Relaxed crystal structures

Nd4NiSi3O13 (P63), relaxed in r2SCAN:
{"group": "P6_3", "cell": {"a": 9.424, "c": 6.864}, "sites": [["Nd", "6c", 0.227, 0.9847, 0.25], ["Nd", "2b", "1/3", "2/3", 0.506], ["Ni", "2b", "1/3", "2/3", 0.0112], ["Si", "6c", 0.4021, 0.3755, 0.2466], ["O", "6c", 0.3239, 0.4941, 0.2188], ["O", "6c", 0.5964, 0.465, 0.296], ["O", "6c", 0.2884, 0.239, 0.4088], ["O", "6c", 0.3808, 0.2664, 0.053], ["O", "2a", 0, 0, 0.1701]]}

Pb7Mn2Si6O21 (R3c), relaxed in r2SCAN:
{"group": "R3c", "cell": {"a": 9.757, "c": 37.895}, "sites": [["Pb", "18b", 0.2709, 0.2416, 0.0402], ["Pb", "18b", 0.7474, 0.7761, 0.9614], ["Mn", "6a", 0, 0, 0.1724], ["Pb", "6a", 0, 0, 0.3421], ["Mn", "6a", 0, 0, 0.2546], ["Si", "18b", 0.6003, 0.6051, 0.0514], ["Si", "18b", 0.4236, 0.4059, 0.9526], ["O", "18b", 0.6047, -0.0085, 0.2524], ["O", "18b", 0.7003, 0.5127, 0.0484], ["O", "18b", 0.3012, 0.4738, 0.959], ["O", "18b", 0.4145, 0.4861, 0.06], ["O", "18b", 0.5922, 0.546, 0.9382], ["O", "18b", 0.6215, 0.7114, 0.0171], ["O", "18b", 0.4432, 0.3159, 0.9864]]}

Pb7Mn2Si6O21 (R-3), relaxed in r2SCAN:
{"group": "R-3", "cell": {"a": 9.754, "c": 37.982}, "sites": [["Pb", "18f", 0.2683, 0.2264, 0.0381], ["Pb", "18f", 0.0804, 0.6525, 0.1259], ["Pb", "6c", 0, 0, 0.1628], ["Mn", "6c", 0, 0, 0.2503], ["Mn", "6c", 0, 0, 0.331], ["Si", "18f", 0.5773, 0.5938, 0.0482], ["Si", "18f", 0.7344, 0.6724, 0.116], ["O", "18f", 0.6597, 0.7202, 0.0815], ["O", "18f", 0.6939, 0.518, 0.043], ["O", "18f", 0.4044, 0.4585, 0.0614], ["O", "18f", 0.5637, 0.6857, 0.0142], ["O", "18f", 0.6285, 0.4805, 0.1201], ["O", "18f", 0.9179, 0.7322, 0.1062], ["O", "18f", 0.7167, 0.7618, 0.15]]}

TlPb6BiNiSi6O21 (R3c), relaxed in r2SCAN:
{"group": "R3c", "cell": {"a": 9.821, "c": 38.29}, "sites": [["Pb", "18b", 0.2535, 0.2444, 0.0402], ["Pb", "18b", 0.743, 0.7767, 0.9596], ["Bi", "6a", 0, 0, 0.1705], ["Tl", "6a", 0, 0, 0.3443], ["Ni", "6a", 0, 0, 0.2556], ["Si", "18b", 0.6051, 0.6034, 0.05], ["Si", "18b", 0.4126, 0.4092, 0.9514], ["O", "18b", 0.6084, 0.9884, 0.2507], ["O", "18b", 0.7051, 0.5091, 0.0467], ["O", "18b", 0.2913, 0.478, 0.9532], ["O", "18b", 0.4219, 0.4822, 0.0585], ["O", "18b", 0.5919, 0.5376, 0.9413], ["O", "18b", 0.642, 0.7178, 0.0169], ["O", "18b", 0.406, 0.3126, 0.9863]]}

TlPb6BiNiSi6O21 (R-3), relaxed in r2SCAN:
{"group": "R-3", "cell": {"a": 9.804, "c": 38.366}, "sites": [["Pb", "18f", 0.25, 0.2355, 0.0419], ["Pb", "18f", 0.0744, 0.6432, 0.1284], ["Tl", "6c", 0, 0, 0.1578], ["Ni", "6c", 0, 0, 0.2473], ["Bi", "6c", 0, 0, 0.3327], ["Si", "18f", 0.5889, 0.5972, 0.0468], ["Si", "18f", 0.729, 0.6613, 0.1149], ["O", "18f", 0.672, 0.7221, 0.0796], ["O", "18f", 0.6934, 0.5081, 0.0428], ["O", "18f", 0.4055, 0.4795, 0.0558], ["O", "18f", 0.6051, 0.7031, 0.013], ["O", "18f", 0.6148, 0.4704, 0.1157], ["O", "18f", 0.9123, 0.7173, 0.1068], ["O", "18f", 0.6961, 0.739, 0.1485]]}

TlPb6MnFeSi6O21 (R-3), relaxed in r2SCAN:
{"group": "R-3", "cell": {"a": 9.681, "c": 38.309}, "sites": [["Pb", "18f", 0.2625, 0.2278, 0.039], ["Pb", "18f", 0.0855, 0.6583, 0.1263], ["Tl", "6c", 0, 0, 0.1584], ["Fe", "6c", 0, 0, 0.2497], ["Mn", "6c", 0, 0, 0.3306], ["Si", "18f", 0.5773, 0.593, 0.0473], ["Si", "18f", 0.7294, 0.6665, 0.114], ["O", "18f", 0.6646, 0.7245, 0.0795], ["O", "18f", 0.6907, 0.5096, 0.0439], ["O", "18f", 0.3996, 0.4647, 0.06], ["O", "18f", 0.5712, 0.6865, 0.0129], ["O", "18f", 0.6229, 0.4712, 0.114], ["O", "18f", 0.9161, 0.7299, 0.1062], ["O", "18f", 0.6904, 0.738, 0.1481]]}

TlPb6NiSbSi6O21 (R-3), relaxed in r2SCAN:
{"group": "R-3", "cell": {"a": 9.852, "c": 38.395}, "sites": [["Pb", "18f", 0.2376, 0.2449, 0.041], ["Pb", "18f", 0.0724, 0.6415, 0.1288], ["Tl", "6c", 0, 0, 0.1562], ["Ni", "6c", 0, 0, 0.2444], ["Sb", "6c", 0, 0, 0.3261], ["Si", "18f", 0.5889, 0.5962, 0.0463], ["Si", "18f", 0.7307, 0.6622, 0.115], ["O", "18f", 0.6739, 0.7187, 0.0792], ["O", "18f", 0.6854, 0.499, 0.0425], ["O", "18f", 0.407, 0.4813, 0.0555], ["O", "18f", 0.6188, 0.7087, 0.013], ["O", "18f", 0.6172, 0.4722, 0.1167], ["O", "18f", 0.9131, 0.7176, 0.1076], ["O", "18f", 0.6955, 0.7412, 0.148]]}

TlPb6BiNiSi6O21 (P-1), relaxed in r2SCAN:
{"group": "P-1", "cell": {"a": 9.731, "b": 9.914, "c": 14.004, "alpha": 110.2, "beta": 109.83, "gamma": 60.1}, "sites": [["Bi", "2i", 0.0164, 0.7889, 0.1187], ["Pb", "2i", 0.2986, 0.0135, 0.1218], ["Pb", "2i", 0.7997, 0.2997, 0.1197], ["Pb", "2i", 0.4802, 0.1993, 0.3761], ["Pb", "2i", 0.2112, 0.6998, 0.3887], ["Pb", "2i", 0.6941, 0.4867, 0.3802], ["Pb", "2i", 0.1621, 0.1665, 0.4922], ["Tl", "2i", 0.3528, 0.3377, 0.0264], ["Ni", "2i", 0.2514, 0.253, 0.7509], ["Si", "2i", 0.0359, 0.4497, 0.1461], ["Si", "2i", 0.6625, 0.0408, 0.1496], ["Si", "2i", 0.442, 0.6602, 0.1508], ["Si", "2i", 0.4479, 0.8506, 0.3562], ["Si", "2i", 0.858, 0.0384, 0.3526], ["Si", "2i", 0.057, 0.4499, 0.3544], ["O", "2i", 0.6415, 0.2485, 0.7443], ["O", "2i", 0.8633, 0.6348, 0.752], ["O", "2i", 0.2477, 0.8667, 0.7444], ["O", "2i", 0.8455, 0.5326, 0.1491], ["O", "2i", 0.7776, 0.8483, 0.1473], ["O", "2i", 0.5231, 0.7696, 0.1491], ["O", "2i", 0.644, 0.7407, 0.3613], ["O", "2i", 0.7489, 0.9597, 0.3598], ["O", "2i", 0.9742, 0.643, 0.3635], ["O", "2i", 0.1081, 0.5754, 0.162], ["O", "2i", 0.4829, 0.1007, 0.1648], ["O", "2i", 0.5711, 0.4821, 0.1663], ["O", "2i", 0.3823, 0.0263, 0.3372], ["O", "2i", 0.031, 0.9068, 0.3208], ["O", "2i", 0.9293, 0.3817, 0.3404], ["O", "2i", 0.0737, 0.3079, 0.043], ["O", "2i", 0.6778, 0.0811, 0.0525], ["O", "2i", 0.2879, 0.6712, 0.0546], ["O", "2i", 0.3957, 0.856, 0.4562], ["O", "2i", 0.8781, 0.1699, 0.457], ["O", "2i", 0.2083, 0.396, 0.4505]]}

TlPb6BiNiSi6O21 (R32), relaxed in r2SCAN:
{"group": "R32", "cell": {"a": 9.769, "c": 38.395}, "sites": [["Pb", "18f", 0.2475, 0.2398, 0.7883], ["Pb", "18f", 0.7446, 0.7709, 0.7082], ["Bi", "6c", 0, 0, 0.4176], ["Tl", "6c", 0, 0, 0.0907], ["Ni", "3a", 0, 0, 0], ["Ni", "3b", 0, 0, 0.5], ["Si", "18f", 0.5984, 0.5977, 0.7986], ["Si", "18f", 0.4043, 0.401, 0.7001], ["O", "9d", 0.6059, 0, 0], ["O", "9e", 0.3789, 0, 0.5], ["O", "18f", 0.7019, 0.5056, 0.7951], ["O", "18f", 0.2863, 0.4741, 0.7016], ["O", "18f", 0.4152, 0.4746, 0.807], ["O", "18f", 0.5882, 0.5259, 0.6917], ["O", "18f", 0.6413, 0.7174, 0.7663], ["O", "18f", 0.3971, 0.3038, 0.7353]]}

Pb7Mn2Si6O21 (R32), relaxed in r2SCAN:
{"group": "R32", "cell": {"a": 9.733, "c": 38.033}, "sites": [["Pb", "18f", 0.2646, 0.2354, 0.7882], ["Pb", "18f", 0.7468, 0.7687, 0.7095], ["Mn", "6c", 0, 0, 0.4198], ["Pb", "6c", 0, 0, 0.088], ["Mn", "3a", 0, 0, 0], ["Mn", "3b", 0, 0, 0.5], ["Si", "18f", 0.5946, 0.6001, 0.799], ["Si", "18f", 0.4162, 0.3996, 0.7003], ["O", "9d", 0.6056, 0, 0], ["O", "9e", 0.3878, 0, 0.5], ["O", "18f", 0.7017, 0.5144, 0.7949], ["O", "18f", 0.3006, 0.476, 0.7054], ["O", "18f", 0.4116, 0.4743, 0.8089], ["O", "18f", 0.5917, 0.5324, 0.6878], ["O", "18f", 0.6131, 0.7076, 0.7652], ["O", "18f", 0.4279, 0.3061, 0.7344]]}

Pb7Mn2Si6O21 (P-1), relaxed in r2SCAN:
{"group": "P-1", "cell": {"a": 9.588, "b": 9.908, "c": 14.078, "alpha": 110.45, "beta": 109.58, "gamma": 59.74}, "sites": [["Mn", "2i", 0.0152, 0.7493, 0.0968], ["Pb", "2i", 0.283, 0.0273, 0.1212], ["Pb", "2i", 0.7981, 0.3031, 0.1214], ["Pb", "2i", 0.4804, 0.1985, 0.3767], ["Pb", "2i", 0.2072, 0.6972, 0.3696], ["Pb", "2i", 0.6987, 0.4775, 0.3946], ["Pb", "2i", 0.1669, 0.1566, 0.491], ["Pb", "2i", 0.3545, 0.325, 0.0127], ["Mn", "2i", 0.2484, 0.247, 0.7513], ["Si", "2i", 0.0547, 0.4424, 0.1498], ["Si", "2i", 0.6591, 0.0461, 0.1464], ["Si", "2i", 0.4154, 0.6645, 0.142], ["Si", "2i", 0.4516, 0.8521, 0.3552], ["Si", "2i", 0.8541, 0.0624, 0.3531], ["Si", "2i", 0.05, 0.4517, 0.3535], ["O", "2i", 0.6272, 0.2614, 0.7406], ["O", "2i", 0.8594, 0.6416, 0.7485], ["O", "2i", 0.2446, 0.8622, 0.7525], ["O", "2i", 0.8543, 0.5264, 0.1399], ["O", "2i", 0.776, 0.8539, 0.1367], ["O", "2i", 0.5109, 0.757, 0.1334], ["O", "2i", 0.6493, 0.7528, 0.3626], ["O", "2i", 0.7521, 0.9759, 0.3609], ["O", "2i", 0.9771, 0.6426, 0.3602], ["O", "2i", 0.1244, 0.5695, 0.1688], ["O", "2i", 0.4804, 0.1052, 0.1705], ["O", "2i", 0.5314, 0.4725, 0.1236], ["O", "2i", 0.3754, 0.0254, 0.3277], ["O", "2i", 0.0415, 0.937, 0.3426], ["O", "2i", 0.9119, 0.3893, 0.329], ["O", "2i", 0.1061, 0.2947, 0.0512], ["O", "2i", 0.6386, 0.1046, 0.0461], ["O", "2i", 0.2357, 0.7078, 0.0635], ["O", "2i", 0.3995, 0.8671, 0.458], ["O", "2i", 0.8426, 0.2168, 0.4488], ["O", "2i", 0.1916, 0.3978, 0.4536]]}
